Relaxed structures: Co2Pt7

In Co2Pt7, one Co atom in 6 was replaced by Fe or Ir. All runs used one cell of 27 atoms, in which the atoms and the lattice relaxed.

Co2Pt7 (Fmmm), spin-polarized, relaxed in r2SCAN:
{"group": "Fmmm", "cell": {"a": 3.856, "b": 11.631, "c": 11.658}, "sites": [["Co", "8h", 0, 0.1684, 0.5], ["Pt", "4a", 0, 0, 0], ["Pt", "8i", 0, 0, 0.3359], ["Pt", "16m", 0, 0.1696, 0.159]]}

Fe substituting for Co in Co2Pt7 (Fmmm), 1 in 6, spin-polarized, relaxed in r2SCAN:
{"group": "Fmm2", "cell": {"a": 11.596, "b": 11.636, "c": 11.654}, "sites": [["Co", "4a", 0, 0, 0.3375], ["Co", "8d", 0.166, 0, 0.4989], ["Co", "8d", 0.167, 0, 0.8367], ["Fe", "4a", 0, 0, 0.9993], ["Pt", "4a", 0, 0, 0.6639], ["Pt", "8c", 0, 0.1577, 0.8356], ["Pt", "8c", 0, 0.1607, 0.4967], ["Pt", "8c", 0, 0.1637, 0.1675], ["Pt", "8d", 0.1668, 0, 0.165], ["Pt", "16e", 0.1666, 0.1587, 0.3358], ["Pt", "16e", 0.1666, 0.164, 0.667], ["Pt", "16e", 0.1667, 0.1602, 0.9969]]}

Fe substituting for Co in Co2Pt7 (Fmmm), 1 in 6, spin-polarized, relaxed in PBEsol:
{"group": "Fmm2", "cell": {"a": 11.502, "b": 11.537, "c": 11.564}, "sites": [["Co", "4a", 0, 0, 0.3388], ["Co", "8d", 0.167, 0, 0.4941], ["Co", "8d", 0.1673, 0, 0.8386], ["Fe", "4a", 0, 0, 0.9971], ["Pt", "4a", 0, 0, 0.6666], ["Pt", "8c", 0, 0.1587, 0.836], ["Pt", "8c", 0, 0.1592, 0.4974], ["Pt", "8c", 0, 0.164, 0.1666], ["Pt", "8d", 0.1663, 0, 0.1663], ["Pt", "16e", 0.1665, 0.1595, 0.3357], ["Pt", "16e", 0.1667, 0.1633, 0.6668], ["Pt", "16e", 0.1669, 0.1596, 0.9974]]}

Ir substituting for Co in Co2Pt7 (Fmmm), 1 in 6, spin-polarized, relaxed in r2SCAN:
{"group": "Fmm2", "cell": {"a": 11.607, "b": 11.69, "c": 11.653}, "sites": [["Co", "4a", 0, 0, 0.6618], ["Co", "8d", 0.1655, 0, 0.5004], ["Co", "8d", 0.1662, 0, 0.1624], ["Ir", "4a", 0, 0, 0.0043], ["Pt", "4a", 0, 0, 0.3351], ["Pt", "8c", 0, 0.1587, 0.503], ["Pt", "8c", 0, 0.1626, 0.1666], ["Pt", "8c", 0, 0.1641, 0.8321], ["Pt", "8d", 0.1681, 0, 0.835], ["Pt", "16e", 0.1667, 0.1639, 0.3325], ["Pt", "16e", 0.1669, 0.1568, 0.6642], ["Pt", "16e", 0.1681, 0.1625, 0.0032]]}

Ir substituting for Co in Co2Pt7 (Fmmm), 1 in 6, spin-polarized, relaxed in PBEsol:
{"group": "Fmm2", "cell": {"a": 11.518, "b": 11.591, "c": 11.573}, "sites": [["Co", "4a", 0, 0, 0.6599], ["Co", "8d", 0.1659, 0, 0.5058], ["Co", "8d", 0.1675, 0, 0.1614], ["Ir", "4a", 0, 0, 0.0052], ["Pt", "4a", 0, 0, 0.3327], ["Pt", "8c", 0, 0.1579, 0.5022], ["Pt", "8c", 0, 0.1629, 0.1661], ["Pt", "8c", 0, 0.164, 0.8325], ["Pt", "8d", 0.168, 0, 0.8331], ["Pt", "16e", 0.1666, 0.1633, 0.3331], ["Pt", "16e", 0.1667, 0.1583, 0.6643], ["Pt", "16e", 0.1683, 0.1617, 0.0026]]}
